Relaxed structures from a DFT study of randomly placed Pt atoms on Si sites in PtSi (Pnma); 6.0 per 100 lattice sites, or 12% of the Si sites

They can include metastable forms, forms that only their symmetry keeps from distorting, and reference structures, such as a clean host or a free molecule. Many lattices were held, and may come from another functional. Learned potentials proposed many of the starting structures, and made any amorphous part.

A periodic cell (112 Pt and 88 Si atoms), relaxed in PBEsol with the lattice free:
200
Lattice="5.5777 3.4955 -12.2388 11.1613 7.0361 6.1364 5.5805 -14.0549 -0.0202" pbc="T T T"
Si 7.331 -1.058 -11.763
Pt 11.163 -9.65 -11.105
Pt 11.174 -6.121 -11.12
Pt 8.339 0.706 -10.459
Pt 8.333 4.447 -10.461
Pt 8.505 -6.348 -10.109
Pt 8.449 -2.501 -10.111
Si 4.618 2.642 -9.76
Si 10.236 -7.939 -9.665
Si 10.063 -4.424 -9.686
Si 10.18 6.098 -9.71
Si 10.19 -0.879 -9.618
Si 10.165 2.61 -9.612
Si 12.17 -6.081 -8.796
Si 6.531 -2.707 -8.761
Si 6.542 0.844 -8.79
Si 12.254 -9.66 -8.665
Si 12.146 -2.661 -8.722
Si 12.096 4.301 -8.697
Si 12.073 0.83 -8.615
Pt 13.889 -7.771 -8.25
Pt 8.218 2.505 -8.345
Pt 13.961 -4.335 -8.045
Pt 13.954 6.125 -7.952
Pt 8.426 -8.155 -7.893
Pt 8.415 -4.404 -7.915
Pt 13.96 -0.958 -7.942
Pt 8.451 -0.648 -7.885
Pt 13.889 2.676 -7.913
Pt 11.188 -7.791 -7.461
Pt 5.633 -0.917 -7.535
Pt 5.514 2.609 -7.482
Pt 16.627 2.549 -7.352
Pt 11.156 6.069 -7.419
Pt 11.172 -4.415 -7.327
Pt 16.745 -4.391 -7.339
Pt 11.169 -0.963 -7.308
Pt 16.758 -0.897 -7.308
Pt 11.158 2.521 -7.277
Si 14.898 -6.2 -6.722
Si 14.951 7.926 -6.651
Si 9.343 -6.246 -6.628
Si 14.944 -2.67 -6.559
Si 9.325 -2.577 -6.613
Si 20.547 -2.555 -6.636
Si 14.907 0.845 -6.615
Si 3.615 0.955 -6.619
Pt 9.162 4.285 -6.555
Si 14.934 4.368 -6.571
Si 9.287 -9.997 -6.388
Si 9.101 1.467 -6.373
Si 13.225 -8.158 -5.769
Si 7.412 -8.034 -5.691
Si 12.905 -4.403 -5.665
Si 18.511 -4.384 -5.659
Si 7.426 -0.868 -5.721
Si 18.536 -0.717 -5.657
Pt 18.734 2.561 -5.675
Si 7.276 -4.411 -5.648
Si 12.887 -0.947 -5.64
Si 12.865 2.654 -5.575
Si 12.911 6.133 -5.647
Pt 7.201 2.786 -5.41
Pt 5.711 -6.329 -5.217
Pt 16.65 -6.338 -5.164
Pt 5.713 -2.477 -5.181
Pt 5.513 0.528 -5.16
Pt 11.161 -9.149 -5.118
Pt 16.757 7.896 -4.988
Pt 11.131 -6.18 -4.931
Pt 16.704 -2.789 -4.926
Pt 11.104 -2.624 -4.922
Pt 16.668 0.765 -4.934
Pt 11.12 0.944 -4.875
Pt 16.733 4.364 -4.947
Pt 11.252 4.464 -4.897
Pt 13.917 -6.152 -4.445
Pt 19.518 -2.509 -4.381
Pt 13.897 0.777 -4.381
Pt 13.99 7.939 -4.424
Pt 8.362 -6.216 -4.319
Pt 8.35 -2.701 -4.292
Pt 14.008 4.366 -4.33
Pt 13.89 -2.655 -4.25
Pt 8.389 0.707 -4.247
Pt 8.437 -9.465 -4.081
Pt 8.568 4.546 -3.803
Pt 3.137 0.874 -3.662
Si 10.136 -4.417 -3.564
Si 4.475 -1.109 -3.569
Si 15.743 -0.987 -3.583
Si 15.771 2.583 -3.599
Pt 5.056 2.75 -3.626
Si 15.786 6.121 -3.621
Si 15.845 -4.644 -3.496
Pt 4.789 -4.425 -3.499
Si 10.086 -0.879 -3.48
Si 10.157 -7.864 -3.433
Si 10.318 2.881 -3.261
Si 10.545 6.086 -3.165
Si 6.381 0.906 -2.774
Si 12.169 -6.142 -2.661
Si 6.419 -5.974 -2.712
Si 6.462 -2.81 -2.688
Si 12.134 -9.757 -2.627
Si 6.598 -9.598 -2.573
Pt 17.552 -6.094 -2.618
Si 17.737 -2.823 -2.642
Si 17.727 0.792 -2.639
Si 12.112 0.864 -2.645
Si 12.126 -2.625 -2.545
Pt 12.164 4.423 -2.258
Pt 8.289 -4.552 -2.058
Pt 19.588 -4.245 -2.123
Pt 13.939 2.306 -2.102
Pt 14.064 6.349 -2.105
Pt 13.976 -7.534 -1.965
Pt 8.125 -0.837 -2.046
Pt 8.31 2.27 -1.978
Pt 13.944 -4.407 -1.947
Pt 14.005 -0.843 -1.888
Pt 8.444 -11.29 -1.751
Pt 8.376 -7.77 -1.785
Pt 2.782 -1.011 -1.681
Pt 11.201 -4.455 -1.253
Pt 16.789 -1.016 -1.323
Pt 16.793 2.555 -1.305
Pt 5.607 -11.392 -1.209
Pt 11.223 -7.934 -1.17
Pt 5.585 -7.814 -1.235
Pt 5.507 -0.955 -1.226
Pt 11.221 -0.826 -1.202
Pt 16.592 -4.198 -0.98
Pt 11.112 2.273 -0.982
Pt 5.651 -4.371 -0.909
Pt 5.674 2.598 -0.949
Pt 10.952 6.266 -0.736
Si 9.462 -9.578 -0.493
Si 9.404 -6.027 -0.476
Si 3.807 -2.809 -0.475
Si 14.911 -2.609 -0.488
Si 9.302 0.658 -0.489
Si 3.844 0.88 -0.543
Si 14.968 0.935 -0.471
Pt 9.15 4.3 -0.504
Pt 14.642 4.321 -0.463
Si 14.997 -6.014 -0.422
Pt 9.243 -2.622 -0.401
Si 3.656 -6.35 -0.32
Si 13.166 -8.039 0.337
Si 7.409 -11.318 0.433
Si 7.362 -7.783 0.444
Si 12.925 -4.384 0.447
Si 7.603 -4.183 0.388
Si 7.448 -1.058 0.364
Si 7.572 2.755 0.444
Si 13.021 2.839 0.378
Pt 18.798 -4.601 0.531
Si 1.816 -0.901 0.518
Si 12.963 -0.843 0.472
Pt 13.22 6.428 0.531
Pt 11.173 -9.635 1.232
Pt 5.568 -6.201 1.238
Pt 11.141 -6.099 1.2
Pt 5.553 0.773 1.222
Pt 5.549 -2.603 1.273
Pt 11.274 -2.62 1.309
Pt 16.74 -2.493 1.266
Pt 11.058 0.713 1.315
Pt 11.162 4.277 1.345
Pt 16.633 -6.083 1.393
Pt 13.857 0.978 1.725
Pt 8.373 -9.496 1.788
Pt 13.869 -6.154 1.834
Pt 13.992 -2.647 1.8
Pt 8.289 0.867 1.831
Pt 8.356 -6.026 1.851
Pt 8.317 4.459 2.101
Pt 8.282 -2.616 2.151
Pt 13.87 4.336 2.159
Si 15.782 -0.71 2.527
Si 10.187 -7.862 2.558
Si 10.142 -4.327 2.581
Si 15.796 -4.273 2.612
Si 10.071 -0.979 2.643
Si 10.096 2.578 2.568
Si 10.181 6.118 2.586
Si 12.169 -6.109 3.54
Si 17.779 -6.104 3.513
Si 12.121 0.811 3.535
Si 12.109 -9.665 3.579
Si 12.231 -2.58 3.56
Si 12.091 4.364 3.623
Pt 13.969 -0.78 3.964
Pt 13.993 -4.261 4.241
Pt 13.983 -7.789 4.257
Pt 13.905 2.439 4.41
Pt 11.125 2.59 4.932
Pt 11.18 6.191 4.952
Si 14.846 -2.407 5.709

A periodic cell (112 Pt and 88 Si atoms), relaxed in PBEsol with the lattice free:
200
Lattice="-5.565 3.4231 12.335 11.2047 -6.9667 6.2403 11.1946 10.4213 -0.0168" pbc="T T T"
Si 7.377 6.175 0.476
Pt 11.138 7.854 0.892
Pt 5.545 4.313 1.156
Pt 0.046 0.797 1.394
Pt 8.341 8.028 1.687
Pt 8.314 4.437 1.76
Pt 2.803 0.897 1.87
Si 4.602 2.592 2.639
Si 4.659 6.006 2.617
Si 10.45 6.267 2.646
Pt 4.666 -0.995 2.72
Si 10.344 9.384 2.686
Pt 10.114 2.82 2.968
Si 6.448 -2.532 3.436
Pt 12.06 7.857 3.449
Si 6.285 0.533 3.469
Si 12.004 4.225 3.488
Si 6.553 7.849 3.507
Si 1.059 0.802 3.629
Si 7.132 4.183 3.844
Pt 8.451 6.402 3.944
Pt 8.392 -0.977 4.342
Pt 8.458 9.451 4.286
Pt 7.999 1.854 4.401
Pt 2.744 2.588 4.351
Pt 14.016 6.029 4.4
Pt 2.74 -0.786 4.529
Pt 14.108 2.595 4.488
Pt 5.729 5.988 4.82
Pt 5.452 2.637 4.93
Pt 0.019 2.595 5.028
Pt 16.864 2.624 5.043
Pt 16.793 6.09 5.041
Pt 11.19 5.869 5.133
Si 10.034 0.991 5.191
Pt 11.12 9.69 5.202
Pt 11.071 -1.221 5.345
Pt 5.662 -1.125 5.257
Pt 9.059 4.14 5.337
Pt 11.449 2.936 5.368
Si 9.602 7.724 5.637
Si 3.863 4.412 5.694
Si 14.953 7.803 5.71
Si 9.378 11.308 5.681
Si 9.33 -2.798 5.792
Si 14.972 0.839 5.815
Si 3.855 0.87 5.766
Si 15.056 4.353 5.776
Pt 20.47 4.408 5.761
Si 7.649 5.901 6.405
Si 18.793 2.869 6.525
Si 7.513 -4.583 6.562
Si 7.365 2.495 6.622
Si 2.101 6.264 6.567
Si 7.423 9.492 6.594
Si 12.976 -4.457 6.68
Si 1.766 -0.888 6.735
Si 7.557 -0.929 6.713
Si 1.855 2.638 6.712
Si 12.978 6.043 6.655
Si 12.953 -0.96 6.778
Si 13.139 2.559 6.845
Pt 5.724 4.546 7.202
Pt 5.655 0.747 7.295
Pt 11.208 0.917 7.313
Pt 11.227 -2.959 7.437
Pt 16.83 4.287 7.441
Pt 5.749 7.733 7.429
Pt -0.035 0.918 7.473
Pt 16.76 0.852 7.459
Pt -0.034 4.269 7.485
Pt 11.223 7.745 7.46
Pt 5.526 -2.646 7.552
Pt 11.175 4.351 7.669
Pt 8.466 7.74 7.869
Pt 8.308 -2.825 8.03
Pt 8.395 4.174 7.961
Pt 2.771 4.468 8.012
Pt 8.373 11.332 7.953
Pt 13.983 -2.758 8.094
Pt 2.775 0.831 8.075
Pt 8.337 0.809 8.105
Pt 14.017 4.414 8.082
Pt 13.972 7.78 8.084
Pt 13.974 0.759 8.162
Pt 19.622 4.35 8.375
Pt 2.856 7.736 8.355
Si 4.635 9.448 8.707
Si 4.598 -0.8 8.824
Si 10.178 2.47 8.845
Si -1.043 2.616 8.817
Si 4.606 6.021 8.789
Si 15.83 6.017 8.84
Si 10.234 9.507 8.768
Si 15.816 2.576 8.869
Si 10.179 -4.432 8.953
Pt 10.347 -0.93 9.033
Pt 4.762 2.684 8.955
Si 10.205 6.044 8.98
Si 6.498 4.175 9.61
Si 6.674 7.762 9.638
Si 1.014 0.854 9.744
Si 6.486 1.057 9.678
Si 1.016 4.312 9.721
Si 6.622 11.243 9.659
Si 6.518 -2.637 9.776
Si 12.061 -2.554 9.759
Si 12.073 0.615 9.764
Si 12.156 4.273 9.842
Si 17.824 4.339 9.82
Si 12.245 7.756 9.775
Pt 8.131 5.956 10.058
Pt 8.262 2.617 10.239
Pt 8.345 9.569 10.183
Pt 13.974 -1.087 10.336
Pt 13.96 2.715 10.306
Pt 8.152 -1.116 10.416
Pt 2.834 -0.862 10.482
Pt -2.77 2.564 10.458
Pt 14.129 6.036 10.526
Pt 2.859 9.582 10.477
Pt 8.428 -4.262 10.626
Pt 2.673 2.595 10.564
Pt 2.813 5.95 10.573
Pt 5.636 9.473 11.008
Pt 11.244 9.497 11.041
Pt 5.698 12.985 11.001
Pt 11.29 2.451 11.126
Pt -0.064 2.567 11.134
Pt 0.065 6.098 11.085
Pt 5.553 6.088 11.07
Pt 5.549 -0.759 11.197
Pt 16.89 2.65 11.18
Pt 11.414 6.072 11.175
Pt 16.842 6.063 11.222
Pt 11.392 -0.969 11.533
Pt 5.76 2.573 11.532
Si 3.789 11.419 11.737
Si 9.424 11.13 11.764
Si 9.476 -2.435 11.942
Si 3.881 0.963 11.91
Si 3.886 4.229 11.921
Si 15.036 4.194 11.882
Si -1.797 4.258 11.917
Pt 9.365 4.447 11.919
Pt 9.223 7.581 11.922
Si 3.838 7.799 11.859
Si 15.057 7.831 11.874
Pt 9.286 0.793 11.956
Pt 14.922 0.834 11.972
Si 7.581 5.911 12.617
Si 7.574 9.198 12.616
Si 13.169 2.321 12.715
Si 7.911 2.646 12.698
Si 1.85 -0.921 12.786
Si 7.498 -0.67 12.781
Si 1.672 2.545 12.8
Si 7.418 -4.272 12.904
Si -3.791 2.5 12.867
Si 1.861 6.016 12.877
Si 13.065 5.98 12.875
Pt 0.082 0.609 13.363
Pt 0.067 4.427 13.396
Pt 5.634 7.972 13.448
Pt 5.629 4.601 13.45
Pt 5.616 -2.581 13.584
Pt 16.821 4.319 13.584
Pt 5.601 0.839 13.723
Pt 11.316 0.945 13.739
Pt 11.352 4.296 13.712
Pt 11.275 7.792 13.697
Pt 8.426 11.021 13.941
Pt 2.813 0.916 14.132
Pt 2.795 4.128 14.164
Pt 14.071 4.135 14.159
Pt 14.036 7.777 14.168
Pt 8.374 -2.515 14.272
Pt 8.378 0.902 14.506
Pt 8.484 4.286 14.492
Pt 8.353 7.65 14.49
Si 4.607 -0.877 15.041
Si 10.223 -0.821 14.987
Si 10.159 2.61 15.038
Si 4.713 2.788 14.987
Si 10.174 6.021 14.976
Si 15.852 6.078 14.968
Si 10.107 9.494 14.96
Si 12.248 4.29 15.921
Si 12.268 7.8 15.924
Si 6.605 -2.599 15.958
Si 12.193 0.887 16.013
Si 6.589 0.983 15.972
Pt 6.346 4.16 16.03
Pt 2.657 -0.731 16.397
Pt 13.944 5.944 16.372
Pt 8.497 -1 16.734
Pt 8.472 2.491 16.843
Pt 5.691 -0.824 17.275
Pt 11.272 2.635 17.394
Si 9.424 0.751 18.139

A periodic cell (112 Pt and 88 Si atoms), relaxed in PBEsol with the lattice free:
200
Lattice="-11.2729 -3.4888 -6.1878 -5.5681 6.8915 12.2997 0.0291 13.8499 -6.1774" pbc="T T T"
Pt -8.506 11.378 -10.547
Si -10.241 7.749 -8.864
Si -10.22 11.264 -8.768
Si -10.193 4.203 -8.698
Pt -8.59 9.435 -8.421
Pt -8.357 6.148 -8.04
Pt -8.375 12.791 -8.02
Pt -11.346 9.524 -7.571
Pt -11.152 6.082 -7.483
Pt -5.635 12.957 -7.415
Pt -10.987 2.326 -7.235
Pt -11.357 12.78 -7.171
Pt -5.588 9.403 -7.123
Si -13.066 11.102 -6.688
Si -7.316 4.481 -6.59
Si -7.497 10.949 -6.616
Si -7.564 7.976 -6.543
Si -9.514 -0.831 -5.801
Pt -9.227 9.504 -5.826
Si -9.535 6.113 -5.685
Si -3.752 9.545 -5.675
Si -9.428 12.838 -5.746
Si -3.858 13.005 -5.746
Si -9.28 2.525 -5.605
Pt -11.282 7.847 -5.26
Pt -11.391 0.561 -5.183
Pt -10.976 4.072 -5.041
Pt -5.611 11.243 -4.971
Pt -11.362 -2.517 -4.874
Pt -5.639 4.327 -4.894
Pt -0.033 11.056 -4.905
Pt -11.298 11.17 -4.917
Pt -5.724 7.81 -4.804
Pt -2.997 7.699 -4.465
Pt -8.457 14.74 -4.47
Pt -8.342 0.756 -4.359
Pt -14.076 11.128 -4.368
Pt -2.82 11.358 -4.371
Pt -8.366 4.398 -4.255
Pt -14.027 14.663 -4.284
Pt -2.823 14.678 -4.326
Pt -8.327 11.359 -4.136
Pt -8.422 7.606 -4.045
Si -6.65 2.503 -3.598
Pt -12.024 5.971 -3.561
Si -12.164 9.383 -3.604
Si -12.265 12.903 -3.613
Si -0.99 12.943 -3.605
Si -6.568 12.995 -3.616
Si -6.628 -1.086 -3.527
Si -12.021 2.351 -3.489
Si -6.636 6.033 -3.477
Si -0.965 9.21 -3.517
Si -6.721 9.534 -3.526
Si -12.162 -0.754 -3.376
Pt -0.94 6.642 -3.215
Si -10.412 7.525 -2.776
Si -4.574 0.821 -2.65
Si -10.369 4.38 -2.663
Si -10.201 11.181 -2.679
Si -4.616 11.176 -2.66
Si -10.22 14.647 -2.699
Si -4.544 14.648 -2.667
Pt -10.385 0.858 -2.629
Si -4.704 4.228 -2.613
Si -4.626 7.801 -2.605
Pt -2.897 9.52 -2.224
Pt -14.148 6.032 -2.128
Pt -8.347 13.205 -2.096
Pt -3.17 5.899 -2.009
Pt -14.033 12.856 -1.966
Pt -8.374 2.643 -1.897
Pt -2.82 12.83 -1.882
Pt -2.725 2.554 -1.822
Pt -8.493 5.913 -1.782
Pt -13.959 9.369 -1.766
Pt -8.416 9.594 -1.802
Pt -11.18 9.357 -1.367
Pt -11.235 12.902 -1.403
Pt -5.683 9.493 -1.271
Pt -5.6 12.931 -1.293
Pt -11.193 16.396 -1.33
Pt -5.56 16.366 -1.324
Pt -5.538 2.509 -1.192
Pt -5.768 6.017 -1.174
Pt -11.415 2.832 -1.031
Pt -11.257 6.024 -0.947
Si -7.494 0.814 -0.597
Si -1.786 4.495 -0.619
Pt -1.741 7.65 -0.582
Si -13 0.812 -0.476
Si -1.731 0.81 -0.496
Si -7.459 7.76 -0.532
Si -13.075 11.161 -0.536
Si -13.041 14.611 -0.55
Si -7.389 4.234 -0.437
Si -13.244 4.558 -0.361
Si -1.937 10.832 -0.375
Si -7.51 11.428 -0.417
Si -13.119 7.568 -0.35
Si -7.512 14.592 -0.338
Si -9.5 2.589 0.341
Si -3.698 6.374 0.311
Si -14.962 12.905 0.344
Si -9.449 9.622 0.43
Si -3.807 12.883 0.384
Si -3.76 16.393 0.419
Si -3.725 2.641 0.468
Si -9.411 5.984 0.513
Pt -14.921 6.282 0.477
Si -15.103 9.389 0.495
Pt -3.595 9.373 0.533
Pt -9.171 12.897 0.476
Si -14.917 16.412 0.526
Si -9.631 16.358 0.477
Pt -11.285 11.125 0.915
Pt -11.257 14.505 0.976
Pt -5.668 0.835 1.144
Pt -5.543 14.638 1.121
Pt -11.286 0.821 1.209
Pt -5.618 4.23 1.209
Pt -5.67 7.618 1.164
Pt -11.188 7.91 1.203
Pt -5.563 11.342 1.158
Pt -11.247 4.368 1.312
Pt -8.43 7.749 1.718
Pt -14.026 14.585 1.723
Pt -2.837 4.475 1.777
Pt -8.416 18.017 1.816
Pt -8.424 4.221 1.898
Pt -13.998 11.187 1.871
Pt -8.27 15.063 1.924
Pt -13.989 4.205 2.035
Pt -8.153 10.926 1.988
Pt -2.745 11.499 1.98
Pt -2.49 7.386 2.088
Pt -13.811 8.051 2.159
Si -6.416 9.443 2.502
Si -6.5 16.581 2.517
Si -6.636 2.526 2.598
Si -12.266 2.565 2.581
Si -6.633 5.979 2.584
Si -12.264 6.135 2.587
Si -12.025 12.817 2.624
Si -6.73 12.985 2.632
Pt -11.91 16.598 2.601
Si -12.029 9.729 2.753
Si -15.865 7.8 3.314
Si -10.385 14.853 3.309
Si -4.466 7.742 3.377
Si -4.672 18.395 3.393
Si -4.549 4.305 3.511
Si -10.239 7.855 3.458
Si -4.62 11.234 3.503
Pt -10.305 11.309 3.478
Si -4.582 14.713 3.462
Si -10.216 17.974 3.519
Si -10.19 4.312 3.552
Pt -8.362 9.123 4.082
Pt -8.602 13.423 4.057
Pt -14.022 2.517 4.303
Pt -8.406 2.476 4.278
Pt -2.814 2.593 4.254
Pt -13.983 6.048 4.284
Pt -8.344 6.021 4.311
Pt -2.789 6.006 4.433
Pt -13.872 9.646 4.41
Pt -8.312 16.464 4.38
Pt -5.58 9.403 4.739
Pt -11.118 6.144 4.823
Pt -5.548 6.078 4.829
Pt -5.496 13.033 4.837
Pt -5.498 16.567 4.762
Pt -11.271 13.21 5.133
Pt -11.217 9.363 5.16
Pt -5.452 19.876 5.243
Pt -7.649 11.316 5.449
Si -7.402 4.232 5.678
Si -13.046 4.306 5.651
Si -12.964 7.729 5.681
Si -7.312 7.771 5.69
Si -7.331 14.623 5.685
Si -7.316 18.214 5.662
Si -9.213 9.66 6.358
Si -9.279 12.748 6.46
Si -9.241 6.064 6.677
Si -3.809 6.1 6.653
Pt -11.104 4.524 7.012
Pt -5.393 14.85 7.029
Pt -5.459 4.234 7.074
Pt -5.5 7.844 7.149
Pt -11.164 7.559 7.414
Pt -5.702 11.47 7.382
Pt -8.396 7.959 7.935
Pt -8.461 11.032 8.125
Si -6.513 9.556 8.582
Pt -6.463 5.99 8.85
Si -4.757 7.583 9.545
Pt -8.511 6.036 10.508
Pt -5.52 9.443 10.881
